Relaxed structures: I41/a SrMoO4(101) on P63/mmc InSe(0001)

2 cells of SrMoO4(101) on 5 of InSe(0001), with [11-1] along [1-100]; the film is strained by +3.0% and −3.2% in the plane and +0.4% along its normal. The learned potential PET-MAD placed the film on the substrate, for up to three pairs of terminations. DFT then relaxed up to 6 Å on each side of the interface, with the rest of the substrate held and the rest of the film rigid, and the same atoms of each slab alone.

The interface (30 In, 16 Mo, 64 O, 30 Se and 16 Sr atoms), relaxed in r2SCAN+rVV10:
156
Lattice="0 6.9726 0 -10.0641 -3.4863 0 0 0 57.6" pbc="T T F"
Se -10.058 -1.156 7.119
Se -6.032 -1.156 7.119
Se -8.045 2.33 7.119
Se -4.019 2.33 7.119
Se -2.006 5.816 7.119
In -8.045 -2.317 8.388
In -10.058 1.17 8.388
In -6.033 1.17 8.388
In -2.007 1.17 8.388
In -4.02 4.656 8.388
In -8.051 -2.324 11.186
In -6.038 1.162 11.186
In -2.013 1.162 11.186
In -4.026 4.648 11.186
In 0 4.648 11.186
Se -6.038 -1.162 12.453
Se -8.051 2.324 12.453
Se -4.026 2.324 12.453
Se 0 2.324 12.453
Se -2.013 5.811 12.453
Se -8.051 -2.324 15.583
Se -6.038 1.162 15.583
Se -2.013 1.162 15.583
Se -4.026 4.648 15.583
Se 0 4.648 15.583
In -6.038 -1.162 16.85
In -8.051 2.324 16.85
In -4.026 2.324 16.85
In 0 2.324 16.85
In -2.013 5.811 16.85
In -6.038 -1.162 19.641
In -8.051 2.324 19.641
In -4.026 2.324 19.641
In 0 2.324 19.641
In -2.013 5.811 19.641
Se -8.051 -2.324 20.909
Se -6.038 1.162 20.909
Se -2.013 1.162 20.909
Se -4.026 4.648 20.909
Se 0 4.648 20.909
Se -6.038 -1.162 24.038
Se -8.051 2.324 24.038
Se -4.026 2.324 24.038
Se 0 2.324 24.038
Se -2.013 5.811 24.038
In -8.052 -2.33 25.299
In -10.063 1.159 25.299
In -6.038 1.169 25.317
In -2.011 1.167 25.332
In -4.031 4.646 25.274
In -4.024 4.612 28.038
In -8.04 -2.368 28.082
In -10.004 1.16 28.076
In -6.069 1.208 28.116
In -2.026 1.204 28.155
Se -6.021 -1.153 29.303
Se -2.015 5.784 29.288
Se -10.015 -1.157 29.368
Se -8.071 2.322 29.421
Se -4.047 2.35 29.407
O -1.935 1.953 31.913
O -6.928 3.768 31.894
Sr -7.729 -0.889 32.197
Sr -2.695 4.303 32.205
O -6.251 1.074 32.322
O -1.2 6.246 32.449
O -4.116 -0.741 32.812
O -9.15 1.012 32.807
Mo -1.212 0.893 33.123
Mo -6.24 2.66 33.08
O -9.591 -2.031 33.371
O -4.555 3.196 33.373
O -6.49 -1.449 34.202
O -1.454 3.767 34.206
Mo -4.866 -0.739 34.394
Mo -9.902 1.013 34.389
O -2.137 0.902 34.647
O -7.177 2.638 34.596
O -5.033 0.87 35.126
O -10.056 2.61 35.152
O -8.864 0.043 35.452
O -3.832 5.27 35.467
Sr -8.419 -2.418 35.646
Sr -3.39 2.812 35.654
Sr -1.922 -0.56 36.83
Sr -6.959 1.184 36.818
O -6.455 -1.262 37
O -1.424 3.967 37.001
O -0.3 1.398 37.334
O -5.332 3.142 37.334
O -3.191 1.423 37.743
O -8.223 3.166 37.743
Mo -0.439 2.994 38.097
Mo -5.471 4.737 38.097
O -8.887 0.2 38.358
O -3.855 5.43 38.358
O -5.647 0.648 39.04
O -0.615 5.877 39.04
Mo -4.035 1.348 39.302
Mo -9.067 3.091 39.302
O -1.286 2.923 39.656
O -6.318 4.666 39.656
O -9.212 -2.287 40.067
O -4.18 2.943 40.067
O -3.052 0.383 40.415
O -8.084 2.126 40.415
Sr -7.573 -0.314 40.553
Sr -2.541 4.915 40.553
Sr -1.074 1.509 41.778
Sr -6.106 3.252 41.778
O -5.588 0.812 41.908
O -0.556 6.041 41.908
O -9.506 -0.008 42.263
O -4.474 5.222 42.263
O -7.365 -1.726 42.672
O -2.333 3.504 42.672
Mo -4.613 -0.155 43.027
Mo -9.645 1.588 43.027
O -2.998 0.537 43.288
O -8.03 2.281 43.288
O -9.821 -2.501 43.97
O -4.789 2.728 43.97
Mo -8.21 -1.801 44.232
Mo -3.178 3.428 44.232
O -5.46 -0.226 44.586
O -0.428 5.003 44.586
O -8.354 -0.206 44.997
O -3.322 5.023 44.997
O -2.194 2.463 45.345
O -7.226 4.206 45.345
Sr -1.683 0.023 45.483
Sr -6.715 1.766 45.483
Sr -5.252 -1.597 46.698
Sr -0.22 3.633 46.698
O -9.843 -2.317 46.852
O -4.811 2.912 46.852
O -3.617 0.342 47.167
O -8.649 2.085 47.167
O -6.51 0.307 47.743
O -1.478 5.536 47.743
Mo -3.77 1.944 47.912
Mo -8.802 3.687 47.912
O -2.144 2.647 48.112
O -7.176 4.39 48.112
O -9.129 -0.237 48.975
O -4.097 4.992 48.975
Mo -7.437 0.287 49.268
Mo -2.405 5.517 49.268
O -9.541 -3.277 49.499
O -4.509 1.952 49.499
O -2.383 0.141 49.996
O -7.415 1.884 49.996
Sr -0.924 2.1 50.117
Sr -5.956 3.843 50.117
O -6.766 -0.834 50.445
O -1.734 4.395 50.445

The strained slab of I41/a SrMoO4(101) alone (16 Mo, 64 O and 16 Sr atoms), relaxed in r2SCAN+rVV10:
96
Lattice="0 6.9726 0 -10.0641 -3.4863 0 0 0 32" pbc="T T F"
O -1.893 2.039 6.729
O -6.925 3.781 6.729
Sr -7.727 -0.889 7.041
Sr -2.695 4.341 7.041
O -6.269 1.071 7.192
O -1.236 6.3 7.192
O -4.14 -0.738 7.658
O -9.172 1.005 7.659
Mo -1.215 0.929 7.914
Mo -6.247 2.672 7.914
O -9.587 -2.028 8.2
O -4.555 3.201 8.199
O -6.509 -1.435 9.049
O -1.477 3.795 9.049
Mo -4.882 -0.732 9.242
Mo -9.914 1.012 9.243
O -2.145 0.914 9.436
O -7.177 2.657 9.436
O -5.033 0.874 9.984
O -0.001 6.104 9.984
O -8.877 0.042 10.307
O -3.845 5.272 10.306
Sr -8.431 -2.416 10.484
Sr -3.399 2.814 10.484
Sr -1.934 -0.552 11.659
Sr -6.966 1.191 11.659
O -6.463 -1.256 11.841
O -1.431 3.974 11.841
O -0.309 1.403 12.175
O -5.341 3.147 12.175
O -3.2 1.428 12.584
O -8.232 3.171 12.584
Mo -0.448 2.999 12.938
Mo -5.48 4.742 12.938
O -8.897 0.205 13.199
O -3.865 5.435 13.199
O -5.657 0.653 13.881
O -0.625 5.882 13.881
Mo -4.045 1.353 14.143
Mo -9.077 3.096 14.143
O -1.296 2.927 14.497
O -6.328 4.671 14.497
O -9.222 -2.282 14.908
O -4.19 2.948 14.908
O -3.061 0.388 15.256
O -8.093 2.131 15.256
Sr -7.583 -0.309 15.394
Sr -2.551 4.92 15.394
Sr -1.084 1.514 16.619
Sr -6.116 3.257 16.619
O -5.598 0.817 16.749
O -0.566 6.046 16.749
O -9.515 -0.003 17.104
O -4.483 5.227 17.104
O -7.374 -1.721 17.513
O -2.342 3.508 17.513
Mo -4.622 -0.15 17.868
Mo -9.654 1.593 17.868
O -3.007 0.542 18.129
O -8.039 2.286 18.129
O -9.831 -2.497 18.811
O -4.799 2.733 18.811
Mo -8.219 -1.796 19.073
Mo -3.187 3.433 19.073
O -5.47 -0.221 19.427
O -0.438 5.008 19.427
O -8.364 -0.201 19.838
O -3.332 5.028 19.838
O -2.204 2.468 20.186
O -7.236 4.211 20.186
Sr -1.693 0.028 20.324
Sr -6.725 1.771 20.324
Sr -5.261 -1.592 21.539
Sr -0.229 3.638 21.539
O -9.852 -2.312 21.692
O -4.82 2.917 21.692
O -3.627 0.346 22.008
O -8.659 2.09 22.008
O -6.519 0.312 22.584
O -1.487 5.541 22.584
Mo -3.78 1.948 22.753
Mo -8.812 3.692 22.753
O -2.153 2.652 22.953
O -7.185 4.395 22.953
O -9.139 -0.233 23.816
O -4.107 4.997 23.816
Mo -7.446 0.292 24.109
Mo -2.414 5.522 24.109
O -9.55 -3.273 24.34
O -4.518 1.957 24.34
O -2.393 0.146 24.837
O -7.425 1.889 24.837
Sr -0.934 2.105 24.958
Sr -5.966 3.848 24.958
O -6.776 -0.829 25.285
O -1.744 4.4 25.285
